Relaxed structures from a DFT study of cyclo[CH(SiI2)CHCHCHCH] adsorbed on Si-terminated IrSi(011) (axes b < a < c)

They can include metastable forms and reference structures, such as a clean host or a free molecule. Learned potentials proposed many of the starting structures, and made any amorphous part.

A slab (C5H5I2Ir48Si49), relaxed in rev-vdW-DF2 with the first 48 atoms held:
109
Lattice="13.176 0 0 -5.5698 11.9409 0 0 0 25" pbc="T T F"
Si 6.923 2.416 6
Si -0.296 2.818 6
Si 2.237 5.401 6
Si 8.194 5.803 6
Si -2.449 8.386 6
Si 3.507 8.788 6
Si 6.04 11.371 6
Si -1.179 11.774 6
Ir 0.398 0.6 6.788
Ir 4.62 2.107 6.788
Ir 8.888 3.585 6.788
Ir -0.066 5.092 6.788
Ir 4.201 6.571 6.788
Ir 8.423 8.078 6.788
Ir -0.485 9.556 6.788
Ir 3.737 11.063 6.788
Ir 6.696 0.194 7.05
Ir 10.963 1.672 7.05
Ir 2.009 3.179 7.05
Ir 6.277 4.657 7.05
Ir -2.677 6.164 7.05
Ir 1.59 7.643 7.05
Ir 5.812 9.15 7.05
Ir -3.096 10.628 7.05
Si 2.703 0.961 7.837
Si 8.66 1.364 7.837
Si 11.193 3.947 7.837
Si 3.973 4.349 7.837
Si 6.506 6.932 7.837
Si -0.713 7.334 7.837
Si 1.82 9.917 7.837
Si 7.777 10.319 7.837
Si 12.434 0.724 8.916
Si 5.215 1.126 8.916
Si 7.747 3.709 8.916
Si 0.528 4.111 8.916
Si 3.061 6.694 8.916
Si 9.018 7.096 8.916
Si -1.625 9.68 8.916
Si 4.331 10.082 8.916
Ir 10.131 0.415 9.704
Ir 1.222 1.894 9.704
Ir 5.444 3.401 9.704
Ir 9.712 4.879 9.704
Ir 0.758 6.386 9.704
Ir 5.025 7.864 9.704
Ir -3.929 9.371 9.704
Ir 0.339 10.849 9.704
Ir 7.522 1.503 9.898
Ir -1.373 2.975 9.9
Ir 2.836 4.475 9.911
Ir 7.112 5.964 9.918
Ir -1.846 7.473 9.909
Ir 2.42 8.952 9.917
Ir 6.648 10.471 9.926
Ir -2.264 11.93 9.937
Si 9.494 2.659 10.728
Si -1.166 5.248 10.722
Si 4.815 5.633 10.745
Si 7.318 8.242 10.74
Si 2.631 11.229 10.73
Si -4.566 11.643 10.729
Si 3.509 2.263 10.781
Si 0.105 8.628 10.771
Si -0.763 11.095 11.829
Si 0.144 2.07 11.9
Si 6.134 2.51 11.879
Si 8.587 5.115 11.877
Si 1.463 5.449 11.866
Si 3.899 8.086 11.874
Si -3.256 8.45 11.868
Si 5.232 11.424 11.855
Ir 10.962 1.843 12.523
Ir -2.505 6.249 12.544
Ir 5.95 9.19 12.547
Ir 6.871 0.288 12.554
Ir 2.16 3.242 12.618
Ir 6.285 4.836 12.612
Ir 1.579 7.807 12.578
Ir -3.055 10.759 12.608
Ir 8.368 2.881 12.805
Ir -0.487 4.285 12.783
Ir 3.674 5.859 12.802
Ir 8.007 7.304 12.78
Ir 3.322 10.288 12.797
Ir 7.425 11.754 12.794
Ir 4.215 1.33 12.861
Ir -0.992 8.865 12.932
Si 9.111 0.641 13.404
Si 4.396 3.635 13.419
Si 10.358 4.035 13.392
Si -0.257 6.564 13.386
Si 5.657 7.024 13.428
Si 1.023 10.001 13.395
Si 1.883 1.048 13.604
Si 8.184 9.551 13.634
Si -2.418 10.526 14.836
C -0.205 0.515 15.042
H 12.309 1.384 15.046
C 6.948 11.142 15.148
H 5.897 10.848 15.152
C 1.266 0.63 15.39
C 8.075 10.195 15.473
I 4.926 0.281 15.65
C -3.915 11.128 15.848
H 1.49 1.395 16.146
I -1.856 8.347 16.052
H 7.844 9.427 16.222
H -3.712 11.107 16.93

A slab (C5H5I2Ir48Si49), relaxed in rev-vdW-DF2 with the first 48 atoms held:
109
Lattice="13.176 0 0 -5.5698 11.9409 0 0 0 25" pbc="T T F"
Si 6.923 2.416 6
Si -0.296 2.818 6
Si 2.237 5.401 6
Si 8.194 5.803 6
Si -2.449 8.386 6
Si 3.507 8.788 6
Si 6.04 11.371 6
Si -1.179 11.774 6
Ir 0.398 0.6 6.788
Ir 4.62 2.107 6.788
Ir 8.888 3.585 6.788
Ir -0.066 5.092 6.788
Ir 4.201 6.571 6.788
Ir 8.423 8.078 6.788
Ir -0.485 9.556 6.788
Ir 3.737 11.063 6.788
Ir 6.696 0.194 7.05
Ir 10.963 1.672 7.05
Ir 2.009 3.179 7.05
Ir 6.277 4.657 7.05
Ir -2.677 6.164 7.05
Ir 1.59 7.643 7.05
Ir 5.812 9.15 7.05
Ir -3.096 10.628 7.05
Si 2.703 0.961 7.837
Si 8.66 1.364 7.837
Si 11.193 3.947 7.837
Si 3.973 4.349 7.837
Si 6.506 6.932 7.837
Si -0.713 7.334 7.837
Si 1.82 9.917 7.837
Si 7.777 10.319 7.837
Si 12.434 0.724 8.916
Si 5.215 1.126 8.916
Si 7.747 3.709 8.916
Si 0.528 4.111 8.916
Si 3.061 6.694 8.916
Si 9.018 7.096 8.916
Si -1.625 9.68 8.916
Si 4.331 10.082 8.916
Ir 10.131 0.415 9.704
Ir 1.222 1.894 9.704
Ir 5.444 3.401 9.704
Ir 9.712 4.879 9.704
Ir 0.758 6.386 9.704
Ir 5.025 7.864 9.704
Ir -3.929 9.371 9.704
Ir 0.339 10.849 9.704
Ir 7.515 1.489 9.91
Ir -1.372 2.972 9.904
Ir 7.133 5.964 9.88
Ir -1.86 7.458 9.914
Ir 2.425 8.935 9.873
Ir 6.634 10.446 9.907
Ir 3.336 0.025 9.963
Ir 2.843 4.517 10.008
Si 4.864 5.65 10.645
Si 9.506 2.64 10.707
Si -1.195 5.244 10.73
Si 7.305 8.231 10.74
Si 0.126 8.617 10.69
Si 2.627 11.203 10.727
Si -4.561 11.608 10.691
Si 3.462 2.307 10.756
Si 0.129 2.043 11.922
Si 6.078 2.392 11.88
Si 8.583 5.055 11.867
Si 1.356 5.381 11.859
Si 3.886 8.019 11.877
Si -3.285 8.339 11.884
Si -0.806 10.968 11.867
Si 5.199 11.358 11.869
Ir 6.246 4.771 12.422
Ir 1.567 7.759 12.449
Ir 10.948 1.773 12.531
Ir -3.143 10.668 12.455
Ir 6.805 0.191 12.56
Ir -2.559 6.162 12.611
Ir 5.92 9.136 12.571
Ir 4.103 1.171 12.741
Ir 8.324 2.799 12.744
Ir 2.08 3.188 12.723
Ir -1.038 8.739 12.746
Ir 7.432 11.715 12.715
Ir -0.543 4.25 12.763
Ir 3.568 5.706 12.753
Ir 7.95 7.215 12.781
Ir 3.277 10.216 12.783
Si 9.063 0.569 13.378
Si 4.469 3.539 13.444
Si 10.293 3.947 13.415
Si 5.626 6.895 13.44
Si 8.176 9.501 13.416
Si 0.941 9.902 13.398
Si 1.798 0.824 13.533
Si -0.304 6.54 13.455
C 3.894 1.6 14.939
C 1.934 2.965 14.929
Si 2.999 5.549 14.986
C 2.376 1.513 15.176
H 0.901 3.176 15.232
C 4.293 3.054 15.263
H 4.516 0.81 15.377
C 3.005 3.778 15.693
H 5.169 3.188 15.909
I 0.748 6.402 16.069
H 2.108 1.101 16.165
I 4.819 6.893 16.278
H 2.824 3.728 16.785

A slab (C5H5I2Ir48Si49), relaxed in rev-vdW-DF2 with the first 48 atoms held:
109
Lattice="13.176 0 0 -5.5698 11.9409 0 0 0 25" pbc="T T F"
Si 6.923 2.416 6
Si -0.296 2.818 6
Si 2.237 5.401 6
Si 8.194 5.803 6
Si -2.449 8.386 6
Si 3.507 8.788 6
Si 6.04 11.371 6
Si -1.179 11.774 6
Ir 0.398 0.6 6.788
Ir 4.62 2.107 6.788
Ir 8.888 3.585 6.788
Ir -0.066 5.092 6.788
Ir 4.201 6.571 6.788
Ir 8.423 8.078 6.788
Ir -0.485 9.556 6.788
Ir 3.737 11.063 6.788
Ir 6.696 0.194 7.05
Ir 10.963 1.672 7.05
Ir 2.009 3.179 7.05
Ir 6.277 4.657 7.05
Ir -2.677 6.164 7.05
Ir 1.59 7.643 7.05
Ir 5.812 9.15 7.05
Ir -3.096 10.628 7.05
Si 2.703 0.961 7.837
Si 8.66 1.364 7.837
Si 11.193 3.947 7.837
Si 3.973 4.349 7.837
Si 6.506 6.932 7.837
Si -0.713 7.334 7.837
Si 1.82 9.917 7.837
Si 7.777 10.319 7.837
Si 12.434 0.724 8.916
Si 5.215 1.126 8.916
Si 7.747 3.709 8.916
Si 0.528 4.111 8.916
Si 3.061 6.694 8.916
Si 9.018 7.096 8.916
Si -1.625 9.68 8.916
Si 4.331 10.082 8.916
Ir 10.131 0.415 9.704
Ir 1.222 1.894 9.704
Ir 5.444 3.401 9.704
Ir 9.712 4.879 9.704
Ir 0.758 6.386 9.704
Ir 5.025 7.864 9.704
Ir -3.929 9.371 9.704
Ir 0.339 10.849 9.704
Ir 7.516 1.496 9.918
Ir -1.378 2.97 9.904
Ir 2.843 4.497 9.935
Ir 7.137 5.976 9.883
Ir -1.856 7.47 9.906
Ir 2.42 8.945 9.937
Ir 6.637 10.455 9.908
Ir -2.261 11.935 9.916
Si 4.858 5.644 10.601
Si 9.498 2.647 10.719
Si -1.203 5.258 10.721
Si 0.107 8.632 10.729
Si -4.552 11.596 10.747
Si 3.518 2.26 10.772
Si 7.298 8.256 10.754
Si 2.636 11.218 10.776
Si 1.35 5.433 11.83
Si 0.083 2.092 11.881
Si 6.063 2.484 11.944
Si 8.567 5.098 11.864
Si 3.955 8.097 11.862
Si -3.242 8.452 11.889
Si -0.803 11.106 11.89
Si 5.241 11.399 11.894
Ir 6.211 4.828 12.393
Ir 6.821 0.264 12.614
Ir 10.942 1.813 12.56
Ir 2.126 3.237 12.551
Ir 3.606 5.813 12.638
Ir -2.557 6.226 12.582
Ir 1.62 7.72 12.647
Ir 5.965 9.195 12.615
Ir -3.083 10.78 12.602
Ir -0.537 4.29 12.748
Ir 8.329 2.862 12.759
Ir 7.976 7.264 12.771
Ir -0.993 8.796 12.806
Ir 7.479 11.802 12.798
Ir 4.181 1.371 12.858
Ir 3.293 10.259 12.874
Si 9.068 0.635 13.402
Si 1.836 1.043 13.435
Si 10.307 4.012 13.4
Si 8.205 9.548 13.432
Si 0.925 10.003 13.409
Si -0.339 6.563 13.518
Si 5.69 6.889 13.616
Si 4.304 3.716 13.664
Si 2.78 6.787 14.662
C 5.459 6.488 15.534
C 4.345 4.291 15.555
I 3.303 9.184 15.7
C 4.068 5.824 15.78
C 5.791 4.185 15.919
C 6.411 5.383 15.864
H 7.484 5.544 15.985
H 6.29 3.229 16.09
H 3.664 3.644 16.13
I 0.495 6.111 16.059
H 5.618 7.405 16.119
H 3.782 5.959 16.842

A slab (C5H5I2Ir48Si49), relaxed in rev-vdW-DF2 with the first 48 atoms held:
109
Lattice="13.176 0 0 -5.5698 11.9409 0 0 0 25" pbc="T T F"
Si 6.923 2.416 6
Si -0.296 2.818 6
Si 2.237 5.401 6
Si 8.194 5.803 6
Si -2.449 8.386 6
Si 3.507 8.788 6
Si 6.04 11.371 6
Si -1.179 11.774 6
Ir 0.398 0.6 6.788
Ir 4.62 2.107 6.788
Ir 8.888 3.585 6.788
Ir -0.066 5.092 6.788
Ir 4.201 6.571 6.788
Ir 8.423 8.078 6.788
Ir -0.485 9.556 6.788
Ir 3.737 11.063 6.788
Ir 6.696 0.194 7.05
Ir 10.963 1.672 7.05
Ir 2.009 3.179 7.05
Ir 6.277 4.657 7.05
Ir -2.677 6.164 7.05
Ir 1.59 7.643 7.05
Ir 5.812 9.15 7.05
Ir -3.096 10.628 7.05
Si 2.703 0.961 7.837
Si 8.66 1.364 7.837
Si 11.193 3.947 7.837
Si 3.973 4.349 7.837
Si 6.506 6.932 7.837
Si -0.713 7.334 7.837
Si 1.82 9.917 7.837
Si 7.777 10.319 7.837
Si 12.434 0.724 8.916
Si 5.215 1.126 8.916
Si 7.747 3.709 8.916
Si 0.528 4.111 8.916
Si 3.061 6.694 8.916
Si 9.018 7.096 8.916
Si -1.625 9.68 8.916
Si 4.331 10.082 8.916
Ir 10.131 0.415 9.704
Ir 1.222 1.894 9.704
Ir 5.444 3.401 9.704
Ir 9.712 4.879 9.704
Ir 0.758 6.386 9.704
Ir 5.025 7.864 9.704
Ir -3.929 9.371 9.704
Ir 0.339 10.849 9.704
Ir 3.308 -0.001 9.914
Ir 7.518 1.506 9.917
Ir -1.376 2.974 9.906
Ir -1.854 7.471 9.91
Ir 2.421 8.943 9.887
Ir 6.638 10.469 9.902
Ir 2.872 4.534 9.987
Ir 7.129 5.962 9.976
Si 9.509 2.646 10.711
Si -1.202 5.259 10.737
Si 4.891 5.635 10.738
Si 7.289 8.282 10.712
Si 0.102 8.643 10.723
Si -4.553 11.606 10.744
Si 3.497 2.279 10.769
Si 2.632 11.209 10.772
Si 3.902 8.083 11.845
Si 0.079 2.101 11.883
Si 6.056 2.531 11.921
Si 8.595 5.099 11.864
Si 1.356 5.429 11.851
Si -3.248 8.459 11.887
Si -0.811 11.1 11.885
Si 5.216 11.419 11.883
Ir 1.561 7.801 12.471
Ir 6.816 0.277 12.589
Ir 10.945 1.814 12.567
Ir 2.086 3.224 12.598
Ir -2.554 6.238 12.608
Ir 5.935 9.215 12.556
Ir -3.099 10.796 12.593
Ir 8.353 2.845 12.748
Ir 6.329 4.827 12.749
Ir 3.566 5.805 12.739
Ir 7.969 7.3 12.707
Ir 4.169 1.361 12.817
Ir -0.538 4.301 12.776
Ir -1.025 8.82 12.812
Ir 7.456 11.796 12.784
Ir 3.282 10.257 12.878
Si 9.068 0.621 13.415
Si 1.813 1.032 13.432
Si 10.316 4.01 13.41
Si 8.185 9.556 13.411
Si 0.927 10.001 13.379
Si -0.302 6.593 13.463
Si 5.636 7.051 13.578
Si 4.219 3.646 13.67
H 6.846 3.128 15.006
C 6.258 4.049 14.987
C 6.82 5.336 14.96
H 7.895 5.525 15.007
Si 3.13 6.376 14.955
C 5.804 6.372 15.401
C 4.821 4.072 15.451
I 3.347 8.856 15.739
C 4.579 5.549 15.908
I 0.848 5.802 16.086
H 6.185 7.106 16.123
H 4.59 3.327 16.223
H 4.483 5.605 17.003

A slab (C5H5I2Ir48Si49), relaxed in rev-vdW-DF2 with the first 48 atoms held:
109
Lattice="13.176 0 0 -5.5698 11.9409 0 0 0 25" pbc="T T F"
Si 6.923 2.416 6
Si -0.296 2.818 6
Si 2.237 5.401 6
Si 8.194 5.803 6
Si -2.449 8.386 6
Si 3.507 8.788 6
Si 6.04 11.371 6
Si -1.179 11.774 6
Ir 0.398 0.6 6.788
Ir 4.62 2.107 6.788
Ir 8.888 3.585 6.788
Ir -0.066 5.092 6.788
Ir 4.201 6.571 6.788
Ir 8.423 8.078 6.788
Ir -0.485 9.556 6.788
Ir 3.737 11.063 6.788
Ir 6.696 0.194 7.05
Ir 10.963 1.672 7.05
Ir 2.009 3.179 7.05
Ir 6.277 4.657 7.05
Ir -2.677 6.164 7.05
Ir 1.59 7.643 7.05
Ir 5.812 9.15 7.05
Ir -3.096 10.628 7.05
Si 2.703 0.961 7.837
Si 8.66 1.364 7.837
Si 11.193 3.947 7.837
Si 3.973 4.349 7.837
Si 6.506 6.932 7.837
Si -0.713 7.334 7.837
Si 1.82 9.917 7.837
Si 7.777 10.319 7.837
Si 12.434 0.724 8.916
Si 5.215 1.126 8.916
Si 7.747 3.709 8.916
Si 0.528 4.111 8.916
Si 3.061 6.694 8.916
Si 9.018 7.096 8.916
Si -1.625 9.68 8.916
Si 4.331 10.082 8.916
Ir 10.131 0.415 9.704
Ir 1.222 1.894 9.704
Ir 5.444 3.401 9.704
Ir 9.712 4.879 9.704
Ir 0.758 6.386 9.704
Ir 5.025 7.864 9.704
Ir -3.929 9.371 9.704
Ir 0.339 10.849 9.704
Ir 7.516 1.482 9.914
Ir -1.378 2.97 9.907
Ir 7.122 5.959 9.884
Ir -1.86 7.463 9.903
Ir 2.42 8.941 9.91
Ir -2.259 11.928 9.9
Ir 2.852 4.497 9.957
Ir 6.637 10.453 9.953
Si 9.495 2.647 10.713
Si -1.199 5.249 10.715
Si 4.849 5.653 10.66
Si 7.303 8.236 10.731
Si 0.099 8.644 10.684
Si -4.534 11.604 10.706
Si 3.496 2.261 10.766
Si 2.657 11.18 10.818
Si 1.365 5.356 11.824
Si 0.103 2.084 11.884
Si 6.07 2.448 11.905
Si 8.542 5.092 11.867
Si 3.929 8.056 11.853
Si -3.253 8.406 11.866
Si -0.781 11.052 11.871
Si 5.207 11.4 11.873
Ir 6.209 4.8 12.464
Ir 1.612 7.713 12.505
Ir -3.074 10.747 12.544
Ir 6.84 0.226 12.592
Ir 10.944 1.805 12.554
Ir 2.127 3.182 12.632
Ir -2.579 6.203 12.566
Ir 5.888 9.209 12.671
Ir 7.468 11.755 12.732
Ir 4.182 1.29 12.786
Ir 8.319 2.85 12.755
Ir -0.548 4.274 12.751
Ir 3.58 5.695 12.763
Ir 7.925 7.263 12.768
Ir -0.995 8.764 12.777
Ir 3.305 10.26 13.122
Si 9.051 0.668 13.381
Si 1.826 0.982 13.416
Si 10.291 4 13.401
Si 8.246 9.525 13.357
Si 0.932 9.954 13.417
Si -0.349 6.546 13.47
Si 4.395 3.568 13.631
Si 5.611 6.889 13.589
Si 2.569 6.874 14.476
C 5.651 9.185 14.831
C 4.524 10.115 15.067
C 5.182 7.774 15.249
H 6.574 9.507 15.33
H 4.724 11.151 15.349
C 3.371 9.408 15.439
C 3.674 7.94 15.612
H 2.52 9.868 15.94
I 4.752 3.452 16.118
I 0.606 6.097 16.062
H 5.744 7.373 16.108
H 3.471 7.636 16.653
